Relaxed structures: P-4m2 AlGaAs2(100) [zincblende (110)] on R-3m NaInS2(10-14)

4 cells of AlGaAs2(100) on 3 of NaInS2(10-14), with [010] along [20-2-1]; the film is strained by +0.7% and −1.1% in the plane and +0.0% along its normal. The learned potential PET-MAD placed the film on the substrate, for up to three pairs of terminations. DFT then relaxed up to 6 Å on each side of the interface, with the rest of the substrate held and the rest of the film rigid, and the same atoms of each slab alone.

The interface (24 Al, 48 As, 24 Ga, 21 In, 21 Na and 42 S atoms), relaxed in r2SCAN+rVV10:
180
Lattice="0 7.9018 0 -11.4229 0 0 0 0 56" pbc="T T F"
S -9.515 6.941 7.252
S -5.707 6.941 7.252
S -1.899 6.941 7.252
Na -11.42 4.764 7.412
Na -7.612 4.764 7.412
Na -3.805 4.764 7.412
S -9.521 2.556 7.551
S -5.713 2.556 7.551
S -1.905 2.556 7.551
In -11.42 0.693 7.687
In -7.612 0.693 7.687
In -3.805 0.693 7.687
S -7.615 0.837 10.223
S -3.807 0.837 10.223
S 0 0.837 10.223
In -9.519 2.686 10.2
In -5.711 2.686 10.2
In -1.904 2.686 10.2
Na -9.519 6.601 10.161
Na -5.711 6.601 10.161
Na -1.904 6.601 10.161
S -7.615 4.488 10.292
S -3.808 4.488 10.292
S 0 4.488 10.292
S -9.519 2.686 12.859
S -5.711 2.686 12.859
S -1.904 2.686 12.859
Na -7.615 0.563 12.958
Na -3.808 0.563 12.958
Na 0 0.563 12.958
In -7.615 4.514 12.958
In -3.808 4.514 12.958
In 0 4.514 12.958
S -9.519 6.342 13.057
S -5.711 6.342 13.057
S -1.904 6.342 13.057
S -7.615 4.521 15.599
S -3.808 4.521 15.599
S 0 4.521 15.599
Na -9.519 2.398 15.698
Na -5.711 2.398 15.698
Na -1.904 2.398 15.698
In -9.519 6.348 15.698
In -5.711 6.348 15.698
In -1.904 6.348 15.698
S -7.615 0.275 15.797
S -3.808 0.275 15.797
S 0 0.275 15.797
S -9.519 6.355 18.339
S -5.711 6.355 18.339
S -1.904 6.355 18.339
In -7.615 0.281 18.438
In -3.808 0.281 18.438
In 0 0.281 18.438
Na -7.615 4.232 18.438
Na -3.808 4.232 18.438
Na 0 4.232 18.438
S -9.519 2.109 18.537
S -5.711 2.109 18.537
S -1.904 2.109 18.537
S -0.029 0.278 21.038
S -7.55 0.285 21.054
In -9.524 2.111 21.143
In -5.721 2.142 21.126
S -0.129 3.931 21.122
Na -9.528 6.055 21.057
S -3.829 0.313 21.167
In -1.884 2.066 21.191
S -7.508 3.92 21.309
Na -5.699 6.024 21.379
Na -1.901 6.093 21.361
S -3.815 3.814 21.769
S -9.552 2.139 23.627
In -11.353 4.062 23.663
S -9.567 5.79 23.665
Na -7.708 7.894 23.777
Na -3.899 0.043 23.992
In -7.828 4.011 24.029
S -1.55 2.135 24.181
S -1.618 5.895 24.21
Na -11.044 0.008 24.483
S -5.865 2.118 24.473
In -3.982 3.936 24.471
S -5.834 5.82 24.474
As -8.41 0.03 26.475
Al -1.687 6.029 26.546
As -3.09 0.046 26.629
Al -1.66 1.942 26.565
Al -6.91 6.024 26.639
Al -6.904 1.919 26.651
As -8.191 3.964 26.676
As -2.916 3.977 26.839
As -11.343 5.985 28.338
Ga -9.821 0.028 28.446
As -11.328 1.986 28.351
Ga -9.919 3.99 28.417
As -5.593 1.954 28.689
As -5.589 6.013 28.675
Ga -4.126 0.038 28.765
Ga -4.305 3.98 28.795
As -8.534 0.034 30.545
Al -1.25 2.015 30.483
As -8.549 3.99 30.504
Al -1.246 5.955 30.48
As -2.654 0.033 30.647
Al -7.11 2.012 30.58
As -2.693 3.986 30.602
Al -7.102 5.963 30.576
Ga -9.893 0.033 32.551
Ga -4.181 0.033 32.551
As -11.334 2.006 32.551
As -5.623 2.006 32.551
Ga -9.893 3.984 32.551
Ga -4.181 3.984 32.551
As -11.334 5.957 32.551
As -5.623 5.957 32.551
As -8.466 0.05 34.549
As -2.755 0.05 34.549
Al -7.037 2.024 34.549
Al -1.325 2.024 34.549
As -8.466 4.001 34.549
As -2.755 4.001 34.549
Al -7.037 5.974 34.549
Al -1.325 5.974 34.549
Ga -9.893 0.033 36.548
Ga -4.181 0.033 36.548
As -11.334 2.006 36.548
As -5.623 2.006 36.548
Ga -9.893 3.984 36.548
Ga -4.181 3.984 36.548
As -11.334 5.957 36.548
As -5.623 5.957 36.548
As -8.466 0.05 38.546
As -2.755 0.05 38.546
Al -7.037 2.024 38.546
Al -1.325 2.024 38.546
As -8.466 4.001 38.546
As -2.755 4.001 38.546
Al -7.037 5.974 38.546
Al -1.325 5.974 38.546
Ga -9.893 0.033 40.544
Ga -4.181 0.033 40.544
As -11.334 2.006 40.544
As -5.623 2.006 40.544
Ga -9.893 3.984 40.544
Ga -4.181 3.984 40.544
As -11.334 5.957 40.544
As -5.623 5.957 40.544
As -8.466 0.05 42.542
As -2.755 0.05 42.542
Al -7.037 2.024 42.543
Al -1.325 2.024 42.543
As -8.466 4.001 42.542
As -2.755 4.001 42.542
Al -7.037 5.974 42.543
Al -1.325 5.974 42.543
Ga -9.911 0.048 44.517
Ga -4.2 0.048 44.517
Ga -9.911 3.998 44.517
Ga -4.2 3.998 44.517
As -11.363 2.022 44.562
As -5.652 2.022 44.562
As -11.363 5.973 44.562
As -5.652 5.973 44.562
As -8.459 0.051 46.512
As -2.748 0.051 46.512
As -8.459 4.002 46.512
As -2.748 4.002 46.512
Al -7.024 2.026 46.636
Al -1.312 2.026 46.636
Al -7.024 5.977 46.636
Al -1.312 5.977 46.636
Ga -10.315 0.053 48.062
Ga -4.604 0.053 48.062
Ga -10.315 4.004 48.062
Ga -4.604 4.004 48.062
As -5.783 2.03 48.765
As -0.071 2.03 48.765
As -5.783 5.981 48.765
As -0.071 5.981 48.765

The strained slab of P-4m2 AlGaAs2(100) [zincblende (110)] alone (24 Al, 48 As and 24 Ga atoms), relaxed in r2SCAN+rVV10:
96
Lattice="0 7.9018 0 -11.4229 0 0 0 0 35.84" pbc="T T F"
As -8.653 0.046 6.689
As -2.942 0.046 6.69
As -8.654 3.997 6.689
As -2.942 3.997 6.689
Al -7.457 2.021 7.367
Al -1.746 2.021 7.367
Al -7.457 5.972 7.367
Al -1.746 5.972 7.367
Ga -9.871 0.046 8.839
Ga -4.16 0.046 8.839
Ga -9.872 3.997 8.838
Ga -4.16 3.997 8.838
As -11.322 2.022 8.93
As -5.61 2.022 8.93
As -11.322 5.973 8.931
As -5.61 5.973 8.93
As -8.495 0.047 10.905
As -2.783 0.047 10.905
Al -7.045 2.023 10.939
Al -1.333 2.023 10.939
As -8.495 3.998 10.904
As -2.783 3.998 10.905
Al -7.045 5.974 10.939
Al -1.334 5.974 10.939
Ga -9.892 0.046 12.925
Ga -4.181 0.046 12.925
As -11.333 2.018 12.925
As -5.622 2.018 12.925
Ga -9.892 3.997 12.925
Ga -4.181 3.997 12.925
As -11.333 5.969 12.925
As -5.622 5.969 12.925
As -8.466 0.062 14.923
As -2.754 0.062 14.923
Al -7.036 2.036 14.923
Al -1.325 2.036 14.923
As -8.466 4.013 14.923
As -2.754 4.013 14.923
Al -7.036 5.987 14.923
Al -1.325 5.987 14.923
Ga -9.892 0.046 16.921
Ga -4.181 0.046 16.921
As -11.333 2.018 16.921
As -5.622 2.018 16.921
Ga -9.892 3.997 16.921
Ga -4.181 3.997 16.921
As -11.333 5.969 16.921
As -5.622 5.969 16.921
As -8.466 0.062 18.919
As -2.754 0.062 18.919
Al -7.036 2.036 18.92
Al -1.325 2.036 18.92
As -8.466 4.013 18.919
As -2.754 4.013 18.919
Al -7.036 5.987 18.92
Al -1.325 5.987 18.92
Ga -9.892 0.046 20.918
Ga -4.181 0.046 20.918
As -11.333 2.018 20.918
As -5.622 2.018 20.918
Ga -9.892 3.997 20.918
Ga -4.181 3.997 20.918
As -11.333 5.969 20.918
As -5.622 5.969 20.918
As -8.466 0.062 22.916
As -2.754 0.062 22.916
Al -7.036 2.036 22.916
Al -1.325 2.036 22.916
As -8.466 4.013 22.916
As -2.754 4.013 22.916
Al -7.036 5.987 22.916
Al -1.325 5.987 22.916
Ga -9.91 0.06 24.89
Ga -4.199 0.06 24.89
As -11.363 2.035 24.936
As -5.651 2.035 24.936
Ga -9.91 4.011 24.89
Ga -4.199 4.011 24.89
As -11.363 5.986 24.936
As -5.651 5.986 24.936
As -8.458 0.063 26.886
As -2.747 0.063 26.886
As -8.458 4.014 26.886
As -2.747 4.014 26.886
Al -7.023 2.039 27.009
Al -1.311 2.039 27.009
Al -7.023 5.99 27.009
Al -1.311 5.99 27.009
Ga -10.314 0.066 28.436
Ga -4.603 0.066 28.436
Ga -10.314 4.016 28.436
Ga -4.603 4.016 28.436
As -5.782 2.042 29.138
As -0.07 2.042 29.138
As -5.782 5.993 29.138
As -0.07 5.993 29.138

The interface (24 Al, 48 As, 24 Ga, 21 In, 21 Na and 42 S atoms), relaxed in r2SCAN+rVV10:
180
Lattice="0 7.9018 0 -11.4229 0 0 0 0 56" pbc="T T F"
S -9.515 6.941 7.243
S -5.707 6.941 7.243
S -1.899 6.941 7.243
Na -11.42 4.764 7.403
Na -7.612 4.764 7.403
Na -3.805 4.764 7.403
S -9.521 2.556 7.541
S -5.713 2.556 7.541
S -1.905 2.556 7.541
In -11.42 0.693 7.678
In -7.612 0.693 7.678
In -3.805 0.693 7.678
S -7.615 0.837 10.213
S -3.807 0.837 10.213
S 0 0.837 10.213
In -9.519 2.686 10.191
In -5.711 2.686 10.191
In -1.904 2.686 10.191
Na -9.519 6.601 10.152
Na -5.711 6.601 10.152
Na -1.904 6.601 10.152
S -7.615 4.488 10.282
S -3.808 4.488 10.282
S 0 4.488 10.282
S -9.519 2.686 12.85
S -5.711 2.686 12.85
S -1.904 2.686 12.85
Na -7.615 0.563 12.949
Na -3.808 0.563 12.949
Na 0 0.563 12.949
In -7.615 4.514 12.949
In -3.808 4.514 12.949
In 0 4.514 12.949
S -9.519 6.342 13.047
S -5.711 6.342 13.047
S -1.904 6.342 13.047
S -7.615 4.521 15.59
S -3.808 4.521 15.59
S 0 4.521 15.59
Na -9.519 2.398 15.689
Na -5.711 2.398 15.689
Na -1.904 2.398 15.689
In -9.519 6.348 15.689
In -5.711 6.348 15.689
In -1.904 6.348 15.689
S -7.615 0.275 15.787
S -3.808 0.275 15.787
S 0 0.275 15.787
S -9.519 6.355 18.33
S -5.711 6.355 18.33
S -1.904 6.355 18.33
In -7.615 0.281 18.428
In -3.808 0.281 18.428
In 0 0.281 18.428
Na -7.615 4.232 18.428
Na -3.808 4.232 18.428
Na 0 4.232 18.428
S -9.519 2.109 18.527
S -5.711 2.109 18.527
S -1.904 2.109 18.527
S -0.029 0.275 21.024
S -7.577 0.306 21.066
S -3.861 0.318 21.131
In -9.56 2.109 21.148
In -5.731 2.153 21.096
S -0.093 3.969 21.066
Na -9.544 6.069 21.086
In -1.909 2.098 21.235
S -7.558 3.912 21.319
Na -5.736 6.048 21.318
Na -1.93 6.097 21.287
S -3.9 3.912 21.587
In -11.39 4.06 23.593
S -9.627 2.16 23.675
S -9.59 5.798 23.739
S -1.798 2.168 23.829
Na -7.704 7.888 23.796
Na -3.931 0.04 23.962
In -7.801 4.02 23.987
Na -11.271 0.035 24.221
S -1.692 5.817 24.206
In -3.876 3.858 24.31
S -5.87 2.138 24.471
S -5.789 5.76 24.506
As -8.386 0.009 26.501
As -3.001 0.036 26.618
Ga -6.923 1.922 26.747
As -8.242 3.941 26.652
Ga -6.92 5.977 26.714
Ga -1.631 5.966 26.656
As -2.896 3.916 26.787
Ga -1.644 1.903 27.083
As -11.285 5.95 28.435
Al -9.821 3.991 28.501
Al -9.735 7.87 28.51
As -11.194 1.96 28.587
As -5.535 1.939 28.741
As -5.526 5.963 28.71
Al -4.088 0.005 28.768
Al -4.211 3.946 28.807
Ga -1.221 1.985 30.627
As -8.47 3.968 30.588
Ga -7.014 5.935 30.646
Ga -1.189 5.934 30.565
As -8.461 7.897 30.618
Ga -7.038 1.979 30.651
As -2.643 3.967 30.665
As -2.625 7.9 30.689
Al -9.831 0.005 32.627
Al -4.12 0.005 32.627
As -11.261 1.979 32.627
As -5.549 1.979 32.627
Al -9.831 3.956 32.627
Al -4.12 3.956 32.627
As -11.261 5.93 32.627
As -5.549 5.93 32.627
As -8.417 0.023 34.626
As -2.705 0.023 34.626
Ga -6.975 1.995 34.626
Ga -1.264 1.995 34.626
As -8.417 3.974 34.626
As -2.705 3.974 34.626
Ga -6.975 5.946 34.626
Ga -1.264 5.946 34.626
Al -9.831 0.005 36.624
Al -4.12 0.005 36.624
As -11.261 1.979 36.624
As -5.549 1.979 36.624
Al -9.831 3.956 36.624
Al -4.12 3.956 36.624
As -11.261 5.93 36.624
As -5.549 5.93 36.624
As -8.417 0.023 38.622
As -2.705 0.023 38.622
Ga -6.975 1.995 38.622
Ga -1.264 1.995 38.622
As -8.417 3.974 38.622
As -2.705 3.974 38.622
Ga -6.975 5.946 38.622
Ga -1.264 5.946 38.622
Al -9.831 0.005 40.621
Al -4.12 0.005 40.621
As -11.261 1.979 40.62
As -5.549 1.979 40.62
Al -9.831 3.956 40.621
Al -4.12 3.956 40.621
As -11.261 5.93 40.62
As -5.549 5.93 40.62
As -8.417 0.023 42.619
As -2.705 0.023 42.619
Ga -6.975 1.995 42.619
Ga -1.264 1.995 42.619
As -8.417 3.974 42.619
As -2.705 3.974 42.619
Ga -6.975 5.946 42.619
Ga -1.264 5.946 42.619
Al -9.841 0.021 44.603
Al -4.13 0.021 44.603
As -11.283 1.996 44.63
As -5.572 1.996 44.63
Al -9.841 3.972 44.603
Al -4.13 3.972 44.603
As -11.283 5.948 44.63
As -5.572 5.948 44.63
As -8.406 0.017 46.602
As -2.695 0.017 46.602
As -8.406 3.968 46.602
As -2.695 3.968 46.602
Ga -6.956 1.992 46.695
Ga -1.245 1.992 46.695
Ga -6.956 5.943 46.695
Ga -1.245 5.943 46.695
Al -10.247 0.017 48.175
Al -4.535 0.017 48.175
Al -10.247 3.968 48.175
Al -4.535 3.968 48.175
As -5.734 1.991 48.84
As -0.023 1.991 48.84
As -5.734 5.942 48.84
As -0.023 5.942 48.84

The strained slab of P-4m2 AlGaAs2(100) [zincblende (110)] alone (24 Al, 48 As and 24 Ga atoms), relaxed in r2SCAN+rVV10:
96
Lattice="0 7.9018 0 -11.4229 0 0 0 0 35.84" pbc="T T F"
As -8.641 0.044 6.7
As -2.929 0.044 6.701
As -8.64 3.995 6.7
As -2.929 3.995 6.701
Ga -7.458 2.02 7.405
Ga -1.747 2.019 7.405
Ga -7.459 5.971 7.405
Ga -1.747 5.971 7.405
Al -9.88 0.045 8.833
Al -4.169 0.045 8.832
Al -9.88 3.996 8.833
Al -4.169 3.996 8.833
As -11.32 2.021 8.952
As -5.609 2.021 8.952
As -11.32 5.971 8.952
As -5.609 5.971 8.952
As -8.507 0.046 10.901
As -2.795 0.046 10.901
As -8.506 3.997 10.902
As -2.795 3.997 10.901
Ga -7.058 2.022 10.95
Ga -1.347 2.022 10.95
Ga -7.058 5.973 10.95
Ga -1.347 5.973 10.95
Al -9.9 0.045 12.925
Al -4.189 0.045 12.925
As -11.33 2.019 12.925
As -5.619 2.019 12.925
Al -9.9 3.996 12.925
Al -4.189 3.996 12.925
As -11.33 5.97 12.925
As -5.619 5.97 12.925
As -8.486 0.063 14.923
As -2.775 0.063 14.923
Ga -7.045 2.035 14.923
Ga -1.333 2.035 14.923
As -8.486 4.014 14.923
As -2.775 4.014 14.923
Ga -7.045 5.986 14.923
Ga -1.333 5.986 14.923
Al -9.9 0.045 16.921
Al -4.189 0.045 16.921
As -11.33 2.019 16.921
As -5.619 2.019 16.921
Al -9.9 3.996 16.921
Al -4.189 3.996 16.921
As -11.33 5.97 16.921
As -5.619 5.97 16.921
As -8.486 0.063 18.919
As -2.775 0.063 18.919
Ga -7.045 2.035 18.92
Ga -1.333 2.035 18.92
As -8.486 4.014 18.919
As -2.775 4.014 18.919
Ga -7.045 5.986 18.92
Ga -1.333 5.986 18.92
Al -9.9 0.045 20.918
Al -4.189 0.045 20.918
As -11.33 2.019 20.918
As -5.619 2.019 20.918
Al -9.9 3.996 20.918
Al -4.189 3.996 20.918
As -11.33 5.97 20.918
As -5.619 5.97 20.918
As -8.486 0.063 22.916
As -2.775 0.063 22.916
Ga -7.045 2.035 22.916
Ga -1.333 2.035 22.916
As -8.486 4.014 22.916
As -2.775 4.014 22.916
Ga -7.045 5.986 22.916
Ga -1.333 5.986 22.916
Al -9.911 0.061 24.9
Al -4.199 0.061 24.9
As -11.353 2.037 24.927
As -5.641 2.037 24.927
Al -9.911 4.012 24.9
Al -4.199 4.012 24.9
As -11.353 5.988 24.927
As -5.641 5.988 24.927
As -8.476 0.057 26.899
As -2.764 0.057 26.899
As -8.476 4.008 26.899
As -2.764 4.008 26.899
Ga -7.026 2.032 26.992
Ga -1.314 2.032 26.992
Ga -7.026 5.983 26.992
Ga -1.314 5.983 26.992
Al -10.316 0.057 28.472
Al -4.605 0.057 28.472
Al -10.316 4.008 28.472
Al -4.605 4.008 28.472
As -5.803 2.031 29.138
As -0.092 2.031 29.138
As -5.803 5.982 29.138
As -0.092 5.982 29.138
